Relaxed crystal structures

In24NbAs7O56 (C2), relaxed in r2SCAN:
{"group": "C2", "cell": {"a": 14.114, "b": 14.323, "c": 12.25, "beta": 124.96}, "sites": [["In", "2a", 0, 0, 0], ["In", "2a", 0, 0.4885, 0], ["In", "2b", 0, 0.2134, 0.5], ["In", "2b", 0, 0.7242, 0.5], ["In", "4c", 0.0051, 0.599, 0.2623], ["In", "4c", 0.0064, 0.3619, 0.2657], ["In", "4c", 0.0071, 0.0991, 0.2624], ["In", "4c", 0.008, 0.8623, 0.2685], ["In", "4c", 0.2403, 0.3489, 0.2359], ["In", "4c", 0.2434, 0.1123, 0.2367], ["In", "4c", 0.2467, 0.6064, 0.2379], ["In", "4c", 0.2478, 0.7297, 0.4893], ["In", "4c", 0.249, 0.856, 0.2469], ["In", "4c", 0.2486, 0.9647, 0.0001], ["Nb", "2a", 0, 0.7333, 0], ["As", "2a", 0, 0.2341, 0], ["As", "2b", 0, 0.4866, 0.5], ["As", "2b", 0, 0.9746, 0.5], ["As", "4c", 0.2462, 0.2292, 0.0005], ["As", "4c", 0.2492, 0.4816, 0.4986], ["O", "4c", 0.0485, 0.3234, 0.1256], ["O", "4c", 0.0494, 0.1374, 0.1224], ["O", "4c", 0.0539, 0.9789, 0.8605], ["O", "4c", 0.056, 0.7298, 0.367], ["O", "4c", 0.0605, 0.48, 0.8606], ["O", "4c", 0.0606, 0.6226, 0.1318], ["O", "4c", 0.0632, 0.2296, 0.3737], ["O", "4c", 0.0649, 0.8226, 0.144], ["O", "4c", 0.0717, 0.0706, 0.623], ["O", "4c", 0.0738, 0.3966, 0.6259], ["O", "4c", 0.0741, 0.5814, 0.6221], ["O", "4c", 0.0759, 0.8838, 0.6245], ["O", "4c", 0.1, 0.4902, 0.4499], ["O", "4c", 0.0998, 0.9737, 0.45], ["O", "4c", 0.1446, 0.7275, 0.0265], ["O", "4c", 0.1476, 0.2336, 0.0493], ["O", "4c", 0.1729, 0.139, 0.8737], ["O", "4c", 0.178, 0.3243, 0.8746], ["O", "4c", 0.1788, 0.6405, 0.8706], ["O", "4c", 0.1792, 0.8265, 0.876], ["O", "4c", 0.1883, 0.2299, 0.6468], ["O", "4c", 0.1883, 0.4057, 0.3564], ["O", "4c", 0.1879, 0.9809, 0.1282], ["O", "4c", 0.19, 0.0569, 0.3575], ["O", "4c", 0.1915, 0.4783, 0.1277], ["O", "4c", 0.2039, 0.731, 0.6363], ["O", "4c", 0.2142, 0.5866, 0.3954], ["O", "4c", 0.2135, 0.8755, 0.3979]]}

BiIn24As7O56 (C2), relaxed in r2SCAN:
{"group": "C2", "cell": {"a": 14.191, "b": 14.277, "c": 12.221, "beta": 124.87}, "sites": [["Bi", "2a", 0, 0, 0], ["In", "2a", 0, 0.2546, 0], ["In", "2a", 0, 0.7454, 0], ["In", "2b", 0, 0.4829, 0.5], ["In", "2b", 0, 0.9953, 0.5], ["In", "4c", 0.0062, 0.8669, 0.2667], ["In", "4c", 0.0081, 0.133, 0.2696], ["In", "4c", 0.0093, 0.3684, 0.2627], ["In", "4c", 0.0092, 0.6314, 0.2676], ["In", "4c", 0.2415, 0.6174, 0.2354], ["In", "4c", 0.2424, 0.3819, 0.2331], ["In", "4c", 0.2485, 0.8774, 0.237], ["In", "4c", 0.2483, 0.9991, 0.49], ["In", "4c", 0.2498, 0.6231, 0.7566], ["In", "4c", 0.2498, 0.7375, 0.9995], ["As", "2a", 0, 0.5005, 0], ["As", "2b", 0, 0.244, 0.5], ["As", "2b", 0, 0.7555, 0.5], ["As", "4c", 0.2435, 0.4993, 0.9964], ["As", "4c", 0.2497, 0.7504, 0.4996], ["O", "4c", 0.0483, 0.5935, 0.1237], ["O", "4c", 0.0499, 0.4059, 0.1226], ["O", "4c", 0.057, 0.2493, 0.8602], ["O", "4c", 0.0573, 0.7495, 0.8601], ["O", "4c", 0.0571, 0.9997, 0.3676], ["O", "4c", 0.0613, 0.1066, 0.1385], ["O", "4c", 0.0608, 0.892, 0.1371], ["O", "4c", 0.0641, 0.4987, 0.3738], ["O", "4c", 0.0714, 0.3392, 0.623], ["O", "4c", 0.0734, 0.6658, 0.6261], ["O", "4c", 0.0745, 0.8512, 0.6225], ["O", "4c", 0.076, 0.1518, 0.6241], ["O", "4c", 0.0993, 0.2417, 0.4489], ["O", "4c", 0.0997, 0.7598, 0.4491], ["O", "4c", 0.1496, 0.5015, 0.0526], ["O", "4c", 0.1666, 0.9996, 0.0635], ["O", "4c", 0.1678, 0.4076, 0.8726], ["O", "4c", 0.1705, 0.5958, 0.8746], ["O", "4c", 0.1762, 0.9098, 0.8762], ["O", "4c", 0.1775, 0.0945, 0.8792], ["O", "4c", 0.1858, 0.4992, 0.6439], ["O", "4c", 0.19, 0.6733, 0.3579], ["O", "4c", 0.1912, 0.2506, 0.1282], ["O", "4c", 0.191, 0.3263, 0.3574], ["O", "4c", 0.1915, 0.7478, 0.1284], ["O", "4c", 0.2038, 0.9996, 0.6374], ["O", "4c", 0.2144, 0.1444, 0.3964], ["O", "4c", 0.2154, 0.8551, 0.3953]]}

In24VAs7O56 (C2), relaxed in r2SCAN:
{"group": "C2", "cell": {"a": 14.016, "b": 14.349, "c": 12.23, "beta": 124.94}, "sites": [["In", "2a", 0, 0, 0], ["In", "2a", 0, 0.497, 0], ["In", "2b", 0, 0.2126, 0.5], ["In", "2b", 0, 0.72, 0.5], ["In", "4c", 0.0063, 0.0978, 0.2625], ["In", "4c", 0.0064, 0.3601, 0.2655], ["In", "4c", 0.0068, 0.5985, 0.2609], ["In", "4c", 0.0077, 0.8604, 0.2678], ["In", "4c", 0.2399, 0.3476, 0.2356], ["In", "4c", 0.244, 0.1109, 0.2362], ["In", "4c", 0.244, 0.6067, 0.2363], ["In", "4c", 0.2473, 0.7286, 0.4903], ["In", "4c", 0.2469, 0.8533, 0.2444], ["In", "4c", 0.2493, 0.9631, 0.0001], ["V", "2a", 0, 0.7368, 0], ["As", "2a", 0, 0.2321, 0], ["As", "2b", 0, 0.4833, 0.5], ["As", "2b", 0, 0.9749, 0.5], ["As", "4c", 0.2499, 0.4802, 0.5], ["As", "4c", 0.2497, 0.7278, 0.9981], ["O", "4c", 0.0494, 0.135, 0.1223], ["O", "4c", 0.0495, 0.3191, 0.1274], ["O", "4c", 0.0537, 0.9775, 0.8603], ["O", "4c", 0.056, 0.7287, 0.3672], ["O", "4c", 0.059, 0.4782, 0.8599], ["O", "4c", 0.059, 0.6258, 0.1284], ["O", "4c", 0.0602, 0.8166, 0.1368], ["O", "4c", 0.0629, 0.228, 0.3731], ["O", "4c", 0.0728, 0.0711, 0.6232], ["O", "4c", 0.0729, 0.5782, 0.6227], ["O", "4c", 0.0744, 0.3933, 0.6265], ["O", "4c", 0.0762, 0.8848, 0.6253], ["O", "4c", 0.0995, 0.9757, 0.4497], ["O", "4c", 0.1011, 0.4851, 0.4521], ["O", "4c", 0.1365, 0.727, 0.0233], ["O", "4c", 0.1488, 0.2308, 0.0487], ["O", "4c", 0.1761, 0.1388, 0.874], ["O", "4c", 0.1766, 0.6386, 0.8709], ["O", "4c", 0.1777, 0.8246, 0.8752], ["O", "4c", 0.1813, 0.3226, 0.8761], ["O", "4c", 0.1878, 0.9792, 0.1283], ["O", "4c", 0.1902, 0.229, 0.6455], ["O", "4c", 0.1914, 0.4003, 0.3618], ["O", "4c", 0.191, 0.477, 0.1281], ["O", "4c", 0.1915, 0.0583, 0.3594], ["O", "4c", 0.2013, 0.7293, 0.6365], ["O", "4c", 0.2073, 0.8755, 0.3909], ["O", "4c", 0.2103, 0.5834, 0.3924]]}

In24TaAs7O56 (C2), relaxed in r2SCAN:
{"group": "C2", "cell": {"a": 14.119, "b": 14.315, "c": 12.247, "beta": 124.97}, "sites": [["In", "2a", 0, 0, 0], ["In", "2a", 0, 0.4875, 0], ["In", "2b", 0, 0.2147, 0.5], ["In", "2b", 0, 0.7253, 0.5], ["In", "4c", 0.0053, 0.5997, 0.2628], ["In", "4c", 0.0073, 0.1, 0.2625], ["In", "4c", 0.0066, 0.3629, 0.2659], ["In", "4c", 0.008, 0.8632, 0.2681], ["In", "4c", 0.2406, 0.3497, 0.2359], ["In", "4c", 0.2433, 0.1133, 0.2365], ["In", "4c", 0.2468, 0.6074, 0.2378], ["In", "4c", 0.2477, 0.7306, 0.4892], ["In", "4c", 0.2486, 0.8566, 0.2461], ["In", "4c", 0.2488, 0.9661, 0.0001], ["Ta", "2a", 0, 0.7331, 0], ["As", "2a", 0, 0.2348, 0], ["As", "2b", 0, 0.4873, 0.5], ["As", "2b", 0, 0.9756, 0.5], ["As", "4c", 0.2461, 0.2303, 0.0002], ["As", "4c", 0.2493, 0.4824, 0.4986], ["O", "4c", 0.0484, 0.3245, 0.1253], ["O", "4c", 0.0494, 0.1382, 0.1225], ["O", "4c", 0.0541, 0.98, 0.8606], ["O", "4c", 0.056, 0.7308, 0.367], ["O", "4c", 0.06, 0.4811, 0.8607], ["O", "4c", 0.0602, 0.6243, 0.1318], ["O", "4c", 0.0634, 0.2305, 0.3739], ["O", "4c", 0.0642, 0.8241, 0.1431], ["O", "4c", 0.0717, 0.0715, 0.623], ["O", "4c", 0.074, 0.3972, 0.6259], ["O", "4c", 0.0741, 0.5821, 0.6221], ["O", "4c", 0.0758, 0.8847, 0.6245], ["O", "4c", 0.0999, 0.4908, 0.4497], ["O", "4c", 0.0998, 0.9748, 0.45], ["O", "4c", 0.1463, 0.7287, 0.0291], ["O", "4c", 0.1477, 0.2343, 0.0496], ["O", "4c", 0.1725, 0.1399, 0.8735], ["O", "4c", 0.1773, 0.3255, 0.8745], ["O", "4c", 0.1786, 0.6414, 0.8709], ["O", "4c", 0.1793, 0.8275, 0.8762], ["O", "4c", 0.1884, 0.2308, 0.6468], ["O", "4c", 0.1881, 0.9819, 0.1281], ["O", "4c", 0.1886, 0.4063, 0.3566], ["O", "4c", 0.1903, 0.0581, 0.3579], ["O", "4c", 0.1913, 0.4794, 0.1277], ["O", "4c", 0.2037, 0.7319, 0.6363], ["O", "4c", 0.2133, 0.8764, 0.3975], ["O", "4c", 0.2138, 0.5873, 0.3949]]}

In24SbAs7O56 (C2), relaxed in r2SCAN:
{"group": "C2", "cell": {"a": 14.132, "b": 14.265, "c": 12.225, "beta": 124.99}, "sites": [["In", "2a", 0, 0, 0], ["In", "2a", 0, 0.4911, 0], ["In", "2b", 0, 0.2297, 0.5], ["In", "2b", 0, 0.7393, 0.5], ["In", "4c", 0.0067, 0.6127, 0.2655], ["In", "4c", 0.0084, 0.1137, 0.2629], ["In", "4c", 0.0085, 0.3764, 0.2675], ["In", "4c", 0.0083, 0.8774, 0.2684], ["In", "4c", 0.2418, 0.3628, 0.236], ["In", "4c", 0.2425, 0.1269, 0.2336], ["In", "4c", 0.2458, 0.6235, 0.2354], ["In", "4c", 0.2472, 0.8674, 0.2412], ["In", "4c", 0.2476, 0.7442, 0.4902], ["In", "4c", 0.2498, 0.4829, 0.9996], ["Sb", "2a", 0, 0.7452, 0], ["As", "2a", 0, 0.2456, 0], ["As", "2b", 0, 0.499, 0.5], ["As", "2b", 0, 0.9906, 0.5], ["As", "4c", 0.2462, 0.2444, 0.9982], ["As", "4c", 0.2498, 0.4955, 0.4997], ["O", "4c", 0.0485, 0.3386, 0.124], ["O", "4c", 0.0498, 0.1511, 0.1229], ["O", "4c", 0.0564, 0.4947, 0.8601], ["O", "4c", 0.0563, 0.9944, 0.8602], ["O", "4c", 0.0572, 0.6435, 0.1325], ["O", "4c", 0.0566, 0.7448, 0.3679], ["O", "4c", 0.0574, 0.8455, 0.1339], ["O", "4c", 0.0641, 0.244, 0.374], ["O", "4c", 0.0724, 0.086, 0.6233], ["O", "4c", 0.0744, 0.4089, 0.6262], ["O", "4c", 0.0742, 0.5946, 0.6228], ["O", "4c", 0.0757, 0.8988, 0.6245], ["O", "4c", 0.0995, 0.9898, 0.4493], ["O", "4c", 0.0998, 0.5019, 0.4494], ["O", "4c", 0.1496, 0.2464, 0.0516], ["O", "4c", 0.1577, 0.7449, 0.0533], ["O", "4c", 0.1706, 0.1534, 0.8729], ["O", "4c", 0.1733, 0.3407, 0.8754], ["O", "4c", 0.1761, 0.6542, 0.8749], ["O", "4c", 0.1774, 0.8399, 0.8774], ["O", "4c", 0.1883, 0.2445, 0.6444], ["O", "4c", 0.1904, 0.4936, 0.1283], ["O", "4c", 0.19, 0.9952, 0.1282], ["O", "4c", 0.1924, 0.074, 0.3602], ["O", "4c", 0.1916, 0.4159, 0.3606], ["O", "4c", 0.202, 0.7447, 0.637], ["O", "4c", 0.2102, 0.8907, 0.3924], ["O", "4c", 0.2109, 0.5992, 0.3912]]}

In24As7PO56 (C2), relaxed in r2SCAN:
{"group": "C2", "cell": {"a": 13.998, "b": 14.237, "c": 12.171, "beta": 124.94}, "sites": [["In", "2a", 0, 0, 0], ["In", "2a", 0, 0.4935, 0], ["In", "2b", 0, 0.2266, 0.5], ["In", "2b", 0, 0.7232, 0.5], ["In", "4c", 0.005, 0.3719, 0.2676], ["In", "4c", 0.0057, 0.8685, 0.2637], ["In", "4c", 0.0078, 0.6062, 0.2666], ["In", "4c", 0.0092, 0.1085, 0.2656], ["In", "4c", 0.2413, 0.3582, 0.2349], ["In", "4c", 0.2415, 0.6207, 0.2348], ["In", "4c", 0.2439, 0.8598, 0.2367], ["In", "4c", 0.2441, 0.9887, 0.9914], ["In", "4c", 0.2454, 0.1193, 0.2374], ["In", "4c", 0.2498, 0.7497, 0.4994], ["As", "2a", 0, 0.2422, 0], ["As", "2a", 0, 0.7373, 0], ["As", "2b", 0, 0.9881, 0.5], ["As", "4c", 0.248, 0.4899, 0.5011], ["As", "4c", 0.2499, 0.2387, 0.9997], ["P", "2b", 0, 0.4884, 0.5], ["O", "4c", 0.0474, 0.9889, 0.8565], ["O", "4c", 0.0493, 0.334, 0.1258], ["O", "4c", 0.0491, 0.6414, 0.1236], ["O", "4c", 0.0509, 0.1466, 0.1239], ["O", "4c", 0.0519, 0.8279, 0.1269], ["O", "4c", 0.0605, 0.2392, 0.3715], ["O", "4c", 0.0601, 0.7385, 0.3715], ["O", "4c", 0.063, 0.4889, 0.8627], ["O", "4c", 0.0713, 0.5793, 0.6171], ["O", "4c", 0.0732, 0.0851, 0.6241], ["O", "4c", 0.074, 0.4053, 0.6197], ["O", "4c", 0.0762, 0.8987, 0.6282], ["O", "4c", 0.0971, 0.49, 0.4554], ["O", "4c", 0.102, 0.9898, 0.4526], ["O", "4c", 0.1498, 0.2422, 0.0495], ["O", "4c", 0.1498, 0.7344, 0.0493], ["O", "4c", 0.1698, 0.6557, 0.8633], ["O", "4c", 0.1711, 0.3227, 0.8635], ["O", "4c", 0.1796, 0.137, 0.8856], ["O", "4c", 0.1812, 0.8411, 0.8864], ["O", "4c", 0.1884, 0.4893, 0.132], ["O", "4c", 0.1901, 0.9898, 0.1266], ["O", "4c", 0.1944, 0.2394, 0.6399], ["O", "4c", 0.1948, 0.7396, 0.6396], ["O", "4c", 0.1966, 0.3948, 0.3767], ["O", "4c", 0.1973, 0.5806, 0.3749], ["O", "4c", 0.1995, 0.0803, 0.3726], ["O", "4c", 0.1996, 0.8935, 0.3762]]}
